Relaxed point defects in KPt4Ge12 (Im-3)

Each is one defect in a periodic cell, named by the atoms that it adds and removes. Nearby atoms may have rearranged, and its site needn't be the most stable one. Unless it was free, the lattice is the bulk crystal's, which may come from another functional.

One Pt vacancy (Ge48K4Pt15), relaxed in r2SCAN:
67
Lattice="-8.6957 -8.6957 0 -8.6957 0 8.6957 17.3914 17.3914 -17.3914" pbc="T T T"
Ge 10.792 10.942 -15.389
Ge 8.675 9.968 -14.211
Ge 5.654 7.399 -13.064
Ge 5.659 9.907 -13.05
Ge 8.739 10.021 -11.711
Ge 9.959 13.049 -11.682
Ge 7.443 13.055 -11.707
Pt 2.184 6.538 -10.853
Pt 6.501 6.529 -10.869
Pt 6.509 10.86 -10.883
Pt 2.136 2.218 -10.725
Ge 3.07 8.732 -10.001
Ge 5.593 8.692 -9.988
Ge 4.346 5.67 -9.914
Ge 1.308 5.671 -8.675
Ge 7.398 11.769 -8.727
Ge 7.414 14.303 -8.715
Ge 1.249 3.132 -8.624
Ge 4.429 11.791 -7.506
Ge 4.357 5.646 -7.381
Ge 3.134 8.686 -7.41
Ge 5.636 8.705 -7.401
Pt -2.164 -2.16 -6.492
Pt 2.178 6.584 -6.487
Pt 6.52 10.882 -6.541
Pt 6.524 15.208 -6.549
Ge -1.218 4.356 -5.681
Ge 1.298 4.369 -5.663
Ge 0.021 1.27 -5.646
Ge -0.019 7.373 -5.607
Ge -2.66 1.196 -4.353
K 4.334 12.916 -4.352
Ge -3.064 -1.248 -4.338
Ge 3.138 7.262 -4.338
Ge -0.015 1.259 -3.109
Ge -1.266 4.376 -3.062
Ge 1.247 4.371 -3.086
Ge -0.047 7.406 -3.107
Pt -2.187 -2.161 -2.173
Pt -2.221 2.201 -2.173
Pt 2.145 2.182 -2.223
Pt 2.15 6.562 -2.219
Ge -4.369 -3.034 -1.297
Ge -5.624 0.025 -1.328
Ge -3.124 0.004 -1.302
Ge -4.355 3.066 -1.217
Ge -7.508 -5.55 -0.141
Ge -7.399 -3.049 -0.034
K -0.021 0.035 0.008
Ge -1.365 3.127 0
Ge -1.35 5.634 0.014
K -0.006 8.683 -0.005
Ge -4.354 -3.022 1.221
Ge -5.616 -0.014 1.276
Ge -3.101 0.006 1.323
Ge -4.325 3.068 1.299
Pt -10.838 -6.528 2.184
Pt -6.509 -2.205 2.157
Pt -6.501 2.18 2.169
Ge -9.958 -4.354 3.063
Ge -8.666 -1.306 3.091
Ge -7.449 -4.281 3.158
Ge -5.661 -1.289 4.336
Ge -5.635 1.244 4.333
K -12.995 -4.432 4.357
Ge -8.687 -1.324 5.615
Ge -13.085 -5.652 7.38
